Relaxed structures from a DFT study of these cases:
- tetrakis(dimethylamido)titanium adsorbed on a full inhibitor layer of acetylacetone (enol) (bound by Hacac + NH2* → C5H7O2* + NH3; 3.4 per nm²) on amorphous Si3N4 with 4.3 NH2 and 4.3 NH per nm²
- the reaction [C5H7O2]* + Ti(NMe2)4 → NMe2* + [C5H7O2]Ti(NMe2)3 (Ti(NMe2)4 = tetrakis(dimethylamido)titanium) at a full inhibitor layer of acetylacetone (enol) (bound by Hacac + NH2* → C5H7O2* + NH3; 3.4 per nm²) on amorphous Si3N4 with 4.3 NH2 and 4.3 NH per nm²
- the reaction N-H* + Ti(NMe2)4 → N-Ti(NMe2)3* + HNMe2 (Ti(NMe2)4 = tetrakis(dimethylamido)titanium) at a full inhibitor layer of acetylacetone (enol) (bound by Hacac + NH2* → C5H7O2* + NH3; 3.4 per nm²) on amorphous Si3N4 with 4.3 NH2 and 4.3 NH per nm²
- tetrakis(dimethylamido)titanium adsorbed on a full inhibitor layer of acetylacetone (enol) (bound by Hacac + NH2* → C5H7O2* + NH3; 3.4 per nm²), less one molecule per cell, on amorphous Si3N4 with 4.3 NH2 and 4.3 NH per nm²
- the reaction N-H* + Ti(NMe2)4 → N-Ti(NMe2)3* + HNMe2 (Ti(NMe2)4 = tetrakis(dimethylamido)titanium) at a full inhibitor layer of acetylacetone (enol) (bound by Hacac + NH2* → C5H7O2* + NH3; 3.4 per nm²), less one molecule per cell, on amorphous Si3N4 with 4.3 NH2 and 4.3 NH per nm²
- the reaction [C5H7O2]* + Ti(NMe2)4 → NMe2* + [C5H7O2]Ti(NMe2)3 (Ti(NMe2)4 = tetrakis(dimethylamido)titanium) at a full inhibitor layer of acetylacetone (enol) (bound by Hacac + NH2* → C5H7O2* + NH3; 3.4 per nm²), less one molecule per cell, on amorphous Si3N4 with 4.3 NH2 and 4.3 NH per nm²

They can include metastable forms and reference structures, such as a clean host or a free molecule. Learned potentials proposed many of the starting structures, and made any amorphous part.

A slab (C23H67N47O6Si31Ti), relaxed in r2SCAN+rVV10 with the first 39 atoms held:
175
Lattice="10.7284 0 0 0.5929 10.8538 0 0 0 30" pbc="T T F"
H 2.188 4.547 6
H 5.754 2.33 6.18
H 10.494 4.261 6.169
H 3.997 7.335 6.398
H 6.981 8.052 6.418
H 3.483 2.948 6.589
H 6.258 10.457 6.727
H 5.228 4.859 6.786
Si 1.007 4.577 6.898
H 1.956 8.568 7.009
H 10.335 1.802 7.178
N 3.734 6.919 7.282
Si 5.192 1.868 7.478
N 3.711 2.662 7.536
N 8.811 6.255 7.483
H 2.967 10.382 7.474
N 5.474 0.144 7.553
H 8.732 0.884 7.606
H 11.187 8.916 7.608
N 0.959 6.191 7.706
Si 7.428 7.49 7.714
N 8.138 0.096 7.828
Si 4.791 5.75 7.882
Si 2.231 7.385 7.867
N 10.335 8.554 8.019
N 1.193 3.546 8.275
Si 10.277 6.88 8.401
N 3.258 10.443 8.433
Si 10.619 2.415 8.501
N 6.178 6.616 8.522
Si 6.697 0.455 8.707
N 6.376 2.136 8.839
Si 2.889 3.427 8.774
Si 9.291 9.658 8.783
Si 8.696 4.95 8.914
N 7.897 8.588 8.904
N 9.094 3.269 8.985
N 3.942 4.813 9.137
N 2.371 7.853 9.543
N 0.548 1.137 9.547
Si 2.266 0.796 9.613
Si 3.49 9.26 9.631
Si 7.498 3.026 9.844
N 9.782 5.975 9.792
N 7.274 4.739 9.893
N 3.068 2.27 10.007
N 4.985 8.625 10.004
Si 6.642 8.922 10.038
Si 6.427 6.198 10.218
N 7.105 10.534 10.336
N 9.649 10.539 10.299
Si 3.937 5.089 10.828
N 3.431 10.561 10.804
Si 10.532 0.269 10.878
Si 1.97 7.075 11.104
N 7.038 7.591 11.102
N 2.316 5.345 11.313
N 5.017 6.285 11.251
N 7.791 2.456 11.461
Si 10.018 5.766 11.451
Si 8.434 10.356 11.499
Si 3.664 2.45 11.627
N 4.648 3.788 11.605
Si 4.721 7.949 11.626
N 0.976 9.689 11.598
N 0.386 7.057 11.741
N 10.504 4.126 11.802
N 3.047 7.997 12.138
N 4.74 1.267 12.236
N 10.496 1.367 12.239
Si 9.427 2.773 12.295
Si 1.42 4.241 12.333
N 8.982 8.873 12.319
Si 4.383 10.708 12.258
Si 10.652 8.579 12.41
H 5.128 3.985 12.482
N 8.703 6.031 12.537
Si 7.951 7.538 12.52
Si 6.461 1.755 12.555
N 2.217 2.719 12.598
N 5.265 9.283 12.594
Si 2.147 9.365 12.835
N 7.388 0.37 12.894
Si 1.27 1.381 13.186
N 2.938 10.841 13.306
H 8.888 5.606 13.441
H 5.785 9.288 13.466
H 7.77 10.642 13.699
N 6.209 2.854 13.844
H 3.68 6.064 13.761
N 9.065 3.132 13.939
O 1.201 4.913 13.86
N 0.878 8.788 13.859
O 7.16 7.818 13.956
H 7.076 3.239 14.213
H 6.328 5.319 14.174
H 9.677 3.811 14.383
H 3.776 4.422 14.398
H 8.998 2.321 14.541
H 5.609 2.501 14.579
C 3.422 5.433 14.618
H 1.002 8.061 14.552
O 0.697 1.632 14.72
H 9.663 0.12 14.784
C 1.95 5.45 14.809
C 6.603 7.246 15.022
C 6.679 5.771 15.104
H 7.722 5.472 15.248
O 6.306 10.213 15.157
H 3.316 1.507 15.396
O 9.816 5.709 15.38
H 3.931 5.82 15.496
C 9.738 10.844 15.726
H 8.256 0.629 15.766
H 9.365 9.819 15.792
C 1.255 1.425 15.92
H 2.609 3.051 15.893
H 6.095 5.387 15.937
C 1.373 6.019 15.907
C 6.013 8.004 15.988
C 5.902 9.447 16.04
C 2.625 1.978 16.104
C 10.678 6.172 16.131
H 2.042 6.438 16.649
H 5.605 7.458 16.829
C 9.969 0.276 16.947
C 0.573 0.832 16.931
H 4.118 10.01 17.043
H 2.982 1.82 17.119
H 9.022 2.969 17.169
H 10.583 8.033 17.185
C 5.196 10.009 17.246
C 10.282 6.99 17.332
H 4.919 0.183 17.416
H 9.205 6.949 17.482
H 1.051 0.815 17.903
O 9.447 0.005 18.042
H 5.361 9.415 18.145
H 7.863 2.122 18.22
C 8.645 2.886 18.208
H 0.443 3.757 18.201
H 10.8 6.643 18.228
H 8.174 3.855 18.445
H 1.861 9.204 18.643
H 7.938 10.514 18.619
N 9.694 2.566 19.139
C 10.691 3.604 19.185
H 2.711 0.369 19.357
H 10.254 4.574 19.48
H 11.112 8.926 19.585
C 1.395 9.332 19.64
C 7.722 10.298 19.663
H 7.559 9.209 19.754
H 0.742 3.359 19.91
H 6.764 10.777 19.931
N 1.363 10.714 20.046
Ti 9.827 0.876 20.101
C 2.092 0.385 20.273
H 1.976 8.715 20.344
N 8.782 10.749 20.534
H 2.041 1.416 20.628
H 3.237 10.651 21.024
H 9.042 3.388 21.466
N 10.221 1.689 21.816
C 8.409 10.469 21.908
H 8.222 9.394 22.054
H 6.887 0.138 22.189
C 9.601 2.915 22.273
H 0.682 0.139 22.576
H 10.35 3.631 22.648
H 9.19 10.773 22.601
C 0.237 1.08 22.895
H 8.904 2.724 23.105
H 1.039 1.744 23.257
H 10.321 0.873 23.765

A slab (C23H67N47O6Si31Ti), relaxed in r2SCAN+rVV10 with the first 39 atoms held:
175
Lattice="10.7284 0 0 0.5929 10.8538 0 0 0 30" pbc="T T F"
H 2.188 4.547 6
H 5.754 2.33 6.18
H 10.494 4.261 6.169
H 3.997 7.335 6.398
H 6.981 8.052 6.418
H 3.483 2.948 6.589
H 6.258 10.457 6.727
H 5.228 4.859 6.786
Si 1.007 4.577 6.898
H 1.956 8.568 7.009
H 10.335 1.802 7.178
N 3.734 6.919 7.282
Si 5.192 1.868 7.478
N 3.711 2.662 7.536
N 8.811 6.255 7.483
H 2.967 10.382 7.474
N 5.474 0.144 7.553
H 8.732 0.884 7.606
H 11.187 8.916 7.608
N 0.959 6.191 7.706
Si 7.428 7.49 7.714
N 8.138 0.096 7.828
Si 4.791 5.75 7.882
Si 2.231 7.385 7.867
N 10.335 8.554 8.019
N 1.193 3.546 8.275
Si 10.277 6.88 8.401
N 3.258 10.443 8.433
Si 10.619 2.415 8.501
N 6.178 6.616 8.522
Si 6.697 0.455 8.707
N 6.376 2.136 8.839
Si 2.889 3.427 8.774
Si 9.291 9.658 8.783
Si 8.696 4.95 8.914
N 7.897 8.588 8.904
N 9.094 3.269 8.985
N 3.942 4.813 9.137
N 2.371 7.853 9.543
N 0.546 1.138 9.546
Si 2.265 0.795 9.615
Si 3.49 9.26 9.63
Si 7.498 3.026 9.847
N 9.783 5.974 9.79
N 7.275 4.74 9.893
N 3.063 2.271 10.012
N 4.985 8.623 9.995
Si 6.641 8.925 10.036
Si 6.429 6.199 10.218
N 7.103 10.535 10.336
N 9.645 10.542 10.3
Si 3.939 5.086 10.827
N 3.43 10.56 10.806
Si 10.525 0.277 10.878
Si 1.974 7.07 11.1
N 7.032 7.598 11.107
N 5.019 6.282 11.248
N 2.318 5.342 11.31
Si 10.02 5.768 11.45
N 7.789 2.46 11.468
Si 8.431 10.356 11.501
Si 3.657 2.448 11.634
N 4.643 3.785 11.609
Si 4.726 7.947 11.617
N 0.974 9.698 11.595
N 0.388 7.058 11.731
N 10.509 4.131 11.807
N 3.052 7.995 12.129
N 4.738 1.268 12.239
N 10.486 1.373 12.239
Si 9.426 2.782 12.299
Si 1.424 4.241 12.337
N 8.985 8.874 12.32
Si 4.382 10.709 12.261
Si 10.657 8.579 12.402
H 5.122 3.983 12.486
N 8.699 6.033 12.524
Si 7.951 7.541 12.524
Si 6.456 1.757 12.558
N 2.21 2.713 12.612
N 5.262 9.282 12.584
Si 2.154 9.364 12.819
N 7.378 0.368 12.897
Si 1.257 1.373 13.198
N 2.936 10.839 13.31
H 8.823 5.55 13.407
H 5.809 9.285 13.437
H 3.789 5.961 13.708
H 7.749 10.639 13.699
N 6.21 2.856 13.848
N 0.898 8.761 13.845
N 9.073 3.213 13.932
O 1.231 4.929 13.862
O 7.156 7.823 13.957
H 7.065 3.277 14.2
H 6.423 5.288 14.258
H 9.744 3.849 14.356
H 3.784 4.328 14.377
H 1.059 7.987 14.476
H 5.643 2.492 14.604
H 8.909 2.455 14.581
C 3.493 5.363 14.576
O 0.624 1.581 14.71
C 2.024 5.476 14.773
H 8.978 0.57 14.945
C 6.596 7.257 15.026
O 6.206 10.22 15.127
C 6.761 5.793 15.167
H 7.82 5.562 15.309
H 10.568 10.066 15.305
H 4.027 5.734 15.446
O 9.915 5.92 15.378
H 3.158 1.706 15.534
C 9.811 10.721 15.743
C 1.497 6.143 15.839
H 2.407 3.265 15.9
C 5.905 8.004 15.932
C 5.674 9.435 15.92
C 1.075 1.618 15.97
H 6.209 5.406 16.021
H 8.909 10.165 15.999
C 10.816 6.415 16.057
C 2.425 2.208 16.176
H 3.681 9.924 16.434
H 2.201 6.571 16.542
H 6.928 1.434 16.746
H 5.471 7.451 16.755
C 4.668 9.952 16.914
C 9.73 0.562 16.959
C 0.287 1.22 16.999
H 7.843 2.943 16.993
H 11.06 8.332 16.992
H 4.3 0.132 17.162
H 2.737 2.126 17.215
H 6.077 2.931 17.162
C 10.508 7.401 17.156
H 9.441 7.609 17.194
C 6.999 2.35 17.361
H 8.935 5.156 17.787
H 4.617 9.35 17.821
O 9.045 0.492 18.002
H 0.648 1.411 18.003
H 0.55 4.331 17.971
H 10.836 7.002 18.12
H 6.124 0.208 18.693
N 7.135 2.07 18.768
C 8.768 4.774 18.805
H 5.081 1.616 18.947
H 7.718 4.495 18.895
C 0.282 4.018 18.995
N 9.621 3.635 19.083
C 6.073 1.194 19.191
H 10.999 9.912 19.243
H 0.938 3.193 19.273
H 8.967 5.605 19.501
Ti 8.938 1.916 19.649
H 1.928 10.453 19.584
H 0.512 4.865 19.663
C 0.893 10.43 19.972
N 10.521 0.897 20.242
H 6.115 1.029 20.268
H 0.923 9.815 20.886
H 1.613 1.651 21.018
H 7.133 3.796 20.954
C 0.557 1.516 21.307
N 8.154 2.022 21.413
H 0.151 2.498 21.558
C 7.256 3.093 21.777
H 6.256 2.712 22.044
H 8.964 0.264 22.216
H 0.555 0.907 22.223
C 8.29 1.074 22.494
H 7.63 3.647 22.652
H 7.317 0.631 22.76
H 8.678 1.552 23.408

A slab (C23H67N47O6Si31Ti), relaxed in r2SCAN+rVV10 with the first 39 atoms held:
175
Lattice="10.7284 0 0 0.5929 10.8538 0 0 0 30" pbc="T T F"
H 2.188 4.547 6
H 5.754 2.33 6.18
H 10.494 4.261 6.169
H 3.997 7.335 6.398
H 6.981 8.052 6.418
H 3.483 2.948 6.589
H 6.258 10.457 6.727
H 5.228 4.859 6.786
Si 1.007 4.577 6.898
H 1.956 8.568 7.009
H 10.335 1.802 7.178
N 3.734 6.919 7.282
Si 5.192 1.868 7.478
N 3.711 2.662 7.536
N 8.811 6.255 7.483
H 2.967 10.382 7.474
N 5.474 0.144 7.553
H 8.732 0.884 7.606
H 11.187 8.916 7.608
N 0.959 6.191 7.706
Si 7.428 7.49 7.714
N 8.138 0.096 7.828
Si 4.791 5.75 7.882
Si 2.231 7.385 7.867
N 10.335 8.554 8.019
N 1.193 3.546 8.275
Si 10.277 6.88 8.401
N 3.258 10.443 8.433
Si 10.619 2.415 8.501
N 6.178 6.616 8.522
Si 6.697 0.455 8.707
N 6.376 2.136 8.839
Si 2.889 3.427 8.774
Si 9.291 9.658 8.783
Si 8.696 4.95 8.914
N 7.897 8.588 8.904
N 9.094 3.269 8.985
N 3.942 4.813 9.137
N 2.371 7.853 9.543
N 0.548 1.137 9.547
Si 2.267 0.796 9.613
Si 3.491 9.26 9.631
Si 7.497 3.025 9.841
N 9.781 5.976 9.792
N 7.275 4.739 9.894
N 3.068 2.27 10.007
N 4.987 8.625 10.003
Si 6.644 8.922 10.039
Si 6.426 6.197 10.217
N 7.107 10.534 10.338
N 9.651 10.539 10.3
Si 3.935 5.091 10.829
N 3.432 10.561 10.804
Si 10.536 0.265 10.879
Si 1.97 7.078 11.105
N 7.041 7.588 11.102
N 2.315 5.348 11.316
N 5.017 6.286 11.25
N 7.79 2.447 11.453
Si 10.018 5.766 11.45
Si 8.436 10.358 11.502
Si 3.662 2.452 11.626
N 4.647 3.789 11.603
Si 4.72 7.95 11.624
N 0.98 9.683 11.595
N 0.386 7.056 11.741
N 10.501 4.122 11.796
N 3.048 8 12.137
N 4.739 1.268 12.234
N 10.499 1.363 12.241
Si 9.426 2.766 12.283
Si 1.416 4.243 12.334
N 8.984 8.876 12.32
Si 4.382 10.709 12.259
Si 10.654 8.58 12.412
H 5.129 3.983 12.479
N 8.71 6.032 12.543
Si 7.957 7.539 12.518
Si 6.46 1.753 12.551
N 2.217 2.724 12.598
N 5.266 9.283 12.591
Si 2.147 9.368 12.838
N 7.388 0.371 12.901
Si 1.269 1.387 13.195
N 2.939 10.846 13.307
H 5.804 9.285 13.45
H 8.918 5.627 13.453
H 7.783 10.647 13.713
N 6.203 2.86 13.833
H 3.587 6.175 13.768
N 9.049 3.098 13.925
O 1.17 4.918 13.857
N 0.876 8.797 13.857
O 7.176 7.824 13.961
H 6.321 5.317 14.072
H 7.071 3.234 14.211
H 9.651 3.773 14.388
H 3.759 4.529 14.384
H 8.985 2.269 14.504
H 5.591 2.517 14.561
C 3.364 5.522 14.618
H 0.965 8.126 14.609
O 0.734 1.658 14.74
C 1.895 5.462 14.82
H 9.62 0.141 14.867
C 6.638 5.744 15.025
C 6.564 7.22 14.978
H 7.674 5.438 15.198
O 6.258 10.19 15.195
H 3.362 1.991 15.327
O 9.754 5.573 15.423
H 3.861 5.918 15.499
H 6.02 5.338 15.823
H 9.377 9.732 15.805
C 1.398 1.412 15.892
C 5.907 7.95 15.921
C 9.985 10.636 15.869
H 2.376 3.292 16.01
C 1.303 5.929 15.957
C 5.743 9.387 15.98
C 2.624 2.232 16.101
C 10.611 5.914 16.245
H 8.829 0.556 16.401
H 6.954 1.612 16.385
H 9.179 2.834 16.563
H 1.957 6.34 16.717
H 5.433 7.38 16.71
C 11.227 10.357 16.663
C 0.98 0.489 16.778
H 3.789 9.625 16.785
H 3.063 2.051 17.08
C 4.819 9.874 17.065
H 4.305 0.099 17.17
O 0.613 9.312 17.301
C 6.784 1.892 17.437
H 6.184 2.82 17.43
H 8.316 4.054 17.503
C 8.85 3.095 17.579
C 10.208 6.363 17.622
H 1.599 0.349 17.655
H 9.131 6.264 17.746
H 10.503 7.408 17.752
H 6.186 1.103 17.895
H 5.019 9.382 18.019
N 8.018 2.071 18.165
H 9.754 3.256 18.173
H 10.727 5.778 18.386
H 7.474 9.223 18.393
H 9.175 9.696 18.488
C 8.297 9.44 19.092
H 1.292 1.962 19.529
H 8.537 8.505 19.621
H 1.688 10.266 19.703
Ti 8.45 1.201 19.823
H 6.741 3.723 19.953
N 7.962 10.503 20.015
N 10.319 0.841 20.115
H 10.685 2.909 20.21
H 10.871 9.601 20.221
C 0.491 1.958 20.287
H 5.92 10.026 20.261
C 0.832 10.431 20.374
C 6.832 10.197 20.854
C 7.071 3.632 20.988
N 7.894 2.458 21.153
H 0.976 1.935 21.276
H 7.619 4.55 21.258
H 7.005 9.287 21.448
H 1.209 10.381 21.408
H 6.046 0.169 21.54
H 6.179 3.593 21.632
C 8.381 2.321 22.51
H 9.018 1.438 22.604
H 8.968 3.198 22.821
H 7.552 2.215 23.226

A slab (C15H43N43O6Si31), relaxed in r2SCAN+rVV10 with the first 39 atoms held:
138
Lattice="10.7284 0 0 0.5929 10.8538 0 0 0 27.5" pbc="T T F"
H 2.188 4.547 6
H 5.754 2.33 6.18
H 10.494 4.261 6.169
H 3.997 7.335 6.398
H 6.981 8.052 6.417
H 3.483 2.948 6.589
H 6.258 10.457 6.727
H 5.228 4.859 6.786
Si 1.007 4.577 6.898
H 1.956 8.568 7.009
H 10.335 1.802 7.178
N 3.734 6.919 7.282
Si 5.192 1.868 7.478
N 3.711 2.662 7.536
N 8.811 6.255 7.483
H 2.967 10.382 7.474
N 5.474 0.144 7.553
H 8.732 0.884 7.605
H 11.187 8.916 7.608
N 0.959 6.191 7.706
Si 7.428 7.49 7.714
N 8.138 0.096 7.828
Si 4.791 5.75 7.882
Si 2.231 7.385 7.867
N 10.335 8.554 8.019
N 1.193 3.546 8.275
Si 10.277 6.88 8.401
N 3.258 10.443 8.433
Si 10.619 2.415 8.501
N 6.178 6.616 8.522
Si 6.697 0.455 8.707
N 6.376 2.136 8.839
Si 2.889 3.427 8.774
Si 9.291 9.658 8.783
Si 8.696 4.95 8.914
N 7.897 8.588 8.904
N 9.094 3.269 8.985
N 3.942 4.813 9.137
N 2.371 7.853 9.543
Si 2.257 0.797 9.61
N 0.536 1.132 9.556
Si 3.485 9.263 9.632
Si 7.501 3.026 9.84
N 9.794 5.966 9.79
N 7.275 4.738 9.894
N 3.065 2.266 10.001
N 4.986 8.641 10.011
Si 6.645 8.918 10.039
Si 6.426 6.198 10.215
N 7.106 10.53 10.346
N 9.652 10.51 10.321
Si 3.932 5.097 10.825
N 3.423 10.567 10.799
Si 10.535 0.257 10.901
Si 1.961 7.077 11.11
N 7.052 7.585 11.088
N 5.014 6.294 11.239
N 2.312 5.347 11.315
N 7.802 2.449 11.454
Si 10.022 5.759 11.456
Si 8.427 10.341 11.516
Si 3.666 2.449 11.617
N 4.651 3.787 11.579
Si 4.701 7.954 11.621
N 0.972 9.683 11.638
N 11.102 7.062 11.743
N 10.517 4.123 11.811
N 3.037 7.993 12.141
N 4.747 1.268 12.234
Si 4.391 10.698 12.241
N 10.508 1.362 12.263
Si 9.445 2.77 12.296
H 5.155 3.993 12.439
Si 1.431 4.24 12.351
Si 10.645 8.572 12.442
N 8.957 8.864 12.387
Si 6.465 1.775 12.544
N 8.717 6.034 12.539
Si 7.914 7.516 12.531
N 2.228 2.711 12.593
N 5.29 9.277 12.598
N 7.4 0.393 12.906
Si 2.153 9.349 12.875
Si 1.289 1.374 13.206
H 8.564 5.332 13.255
N 2.96 10.83 13.302
H 5.22 9.032 13.593
H 7.82 10.663 13.714
N 6.214 2.907 13.803
H 3.704 6.086 13.763
N 9.053 3.181 13.913
O 1.241 4.881 13.896
O 6.958 7.567 13.914
N 0.872 8.781 13.891
H 3.847 4.352 14.087
H 7.026 3.391 14.169
H 9.735 3.73 14.438
H 8.771 2.404 14.496
H 5.516 2.705 14.503
C 3.532 5.308 14.511
H 0.994 8.1 14.629
O 0.812 1.62 14.78
H 9.478 0.097 14.917
C 2.089 5.234 14.86
O 4.327 8.275 15.002
H 9.302 8.463 14.988
H 3.484 1.617 15.112
H 9.154 6.717 15.2
C 7.304 7.772 15.193
H 4.141 5.529 15.384
C 8.751 7.682 15.518
C 1.533 1.214 15.856
C 9.331 0.203 15.995
C 2.878 1.843 15.995
O 10.112 4.81 16.027
H 2.763 2.929 16.056
C 1.647 5.516 16.116
C 4.949 8.196 16.063
H 9.253 1.271 16.213
C 6.385 8.036 16.166
H 9.014 10.54 16.3
C 0.301 5.363 16.633
H 8.938 7.814 16.58
C 1.056 0.315 16.74
C 11.096 10.467 16.735
H 2.395 5.877 16.811
H 3.393 1.483 16.884
H 6.797 8.113 17.165
H 3.141 8.444 17.193
C 4.2 8.268 17.372
O 10.969 9.434 17.387
H 1.722 0.017 17.54
H 4.335 7.337 17.932
C 10.802 5.929 18.013
H 10.978 7.009 18.003
H 4.607 9.063 18.002
H 9.785 5.72 18.337
H 0.783 5.497 18.724

A slab (C23H67N47O6Si31Ti), relaxed in r2SCAN+rVV10 with the first 39 atoms held:
175
Lattice="10.7284 0 0 0.5929 10.8538 0 0 0 30" pbc="T T F"
H 2.188 4.547 6
H 5.754 2.33 6.18
H 10.494 4.261 6.169
H 3.997 7.335 6.398
H 6.981 8.052 6.417
H 3.483 2.948 6.589
H 6.258 10.457 6.727
H 5.228 4.859 6.786
Si 1.007 4.577 6.898
H 1.956 8.568 7.009
H 10.335 1.802 7.178
N 3.734 6.919 7.282
Si 5.192 1.868 7.478
N 3.711 2.662 7.536
N 8.811 6.255 7.483
H 2.967 10.382 7.474
N 5.474 0.144 7.553
H 8.732 0.884 7.606
H 11.187 8.916 7.608
N 0.959 6.191 7.706
Si 7.428 7.49 7.714
N 8.138 0.096 7.828
Si 4.791 5.75 7.882
Si 2.231 7.385 7.867
N 10.335 8.554 8.019
N 1.193 3.546 8.275
Si 10.277 6.88 8.401
N 3.258 10.443 8.433
Si 10.619 2.415 8.501
N 6.178 6.616 8.522
Si 6.697 0.455 8.707
N 6.376 2.136 8.839
Si 2.889 3.427 8.774
Si 9.291 9.658 8.783
Si 8.696 4.95 8.914
N 7.897 8.588 8.904
N 9.094 3.269 8.985
N 3.942 4.813 9.137
N 2.371 7.853 9.543
Si 2.268 0.802 9.617
N 0.546 1.153 9.571
Si 3.486 9.265 9.632
N 9.786 5.968 9.784
Si 7.499 3.018 9.88
N 7.276 4.736 9.902
N 3.077 2.275 10.013
N 4.987 8.635 9.998
Si 6.644 8.92 10.032
Si 6.425 6.192 10.211
N 7.094 10.531 10.339
N 9.639 10.557 10.314
Si 3.941 5.079 10.826
N 3.448 10.571 10.796
Si 10.528 0.284 10.903
Si 1.965 7.06 11.078
N 7.034 7.584 11.088
N 5.012 6.285 11.236
N 2.313 5.33 11.295
Si 10.022 5.751 11.442
N 7.797 2.476 11.522
Si 8.409 10.374 11.504
Si 3.683 2.435 11.636
N 4.657 3.785 11.619
Si 4.709 7.949 11.599
N 0.979 9.685 11.564
N 11.108 7.051 11.703
N 10.512 4.108 11.776
N 3.037 7.989 12.102
Si 4.407 10.696 12.246
N 4.755 1.264 12.264
N 10.511 1.349 12.312
Si 9.438 2.77 12.324
Si 1.417 4.219 12.307
N 8.966 8.871 12.325
Si 10.646 8.575 12.358
H 5.13 3.996 12.494
N 8.734 6.051 12.544
Si 7.931 7.534 12.506
N 2.218 2.704 12.599
N 5.278 9.254 12.605
Si 6.459 1.798 12.745
Si 2.148 9.349 12.806
N 7.384 0.365 12.916
Si 1.304 1.352 13.241
H 8.573 5.318 13.23
N 2.959 10.801 13.289
H 3.506 6.314 13.36
H 5.215 9.017 13.598
H 7.936 10.651 13.748
O 1.188 4.92 13.848
N 0.862 8.763 13.802
N 9.139 3.267 13.932
H 3.784 4.667 13.94
O 6.999 7.63 13.924
N 6.267 2.764 14.133
H 7.028 3.446 14.058
C 3.427 5.66 14.224
H 9.862 3.819 14.387
H 0.98 8.04 14.5
H 8.739 2.617 14.604
C 2.015 5.57 14.646
H 4.472 1.145 14.757
H 3.128 2.921 14.794
O 0.938 1.505 14.872
H 9.294 8.84 14.945
H 4.041 6.092 14.996
H 9.341 7.083 14.996
H 5.946 10.51 15.091
H 5.486 4.606 15.212
H 7.549 5.479 15.207
C 7.388 7.923 15.166
O 4.38 8.282 15.168
H 9.053 0.216 15.397
C 8.851 7.962 15.422
C 4.69 0.416 15.531
H 0.728 10.189 15.698
C 2.711 2.847 15.795
H 4.347 10.779 15.798
C 1.79 1.691 15.913
C 1.605 6.076 15.851
H 7.96 10.808 15.887
H 2.157 3.761 16.004
O 10.156 5.174 16.01
C 7.273 5.009 16.146
C 8.324 0.369 16.206
H 7.964 4.16 16.248
N 5.868 4.581 16.153
C 6.513 8.145 16.192
C 5.074 8.267 16.189
H 2.042 9.172 16.18
H 10.268 2.032 16.393
H 2.364 6.597 16.416
N 8.21 1.78 16.517
Ti 6.458 2.539 16.483
H 3.521 2.743 16.511
C 0.371 5.777 16.527
H 9.063 8.005 16.488
C 1.171 9.714 16.565
N 5.306 1.065 16.662
H 4.716 6.23 16.762
H 7.484 5.68 16.973
H 11.21 9.006 17.022
C 1.769 1.024 17.093
C 9.454 2.26 17.073
C 5.009 5.253 17.117
H 9.262 10.647 17.078
H 9.457 3.339 17.214
H 6.992 8.248 17.157
H 4.106 4.67 17.29
C 4.389 8.409 17.535
H 3.538 7.732 17.594
H 3.976 9.413 17.62
H 6.36 10.104 17.609
C 1.667 10.693 17.571
C 5.402 0.247 17.856
H 2.418 1.451 17.85
H 9.669 1.774 18.036
C 11.031 6.156 17.989
H 5.541 5.36 18.057
H 0.8 7.103 18.207
H 9.992 6.188 18.318
H 4.431 0.142 18.355
N 6.332 3.034 18.398
H 5.05 8.234 18.382
H 4.262 2.639 18.523
H 6.102 0.688 18.56
H 0.814 5.38 18.571
H 8.322 3.63 18.766
O 1.618 10.454 18.775
C 5.091 2.982 19.143
C 7.368 3.527 19.275
H 4.816 3.958 19.573
H 7.104 4.516 19.694
H 5.176 2.288 19.992
H 7.518 2.861 20.138
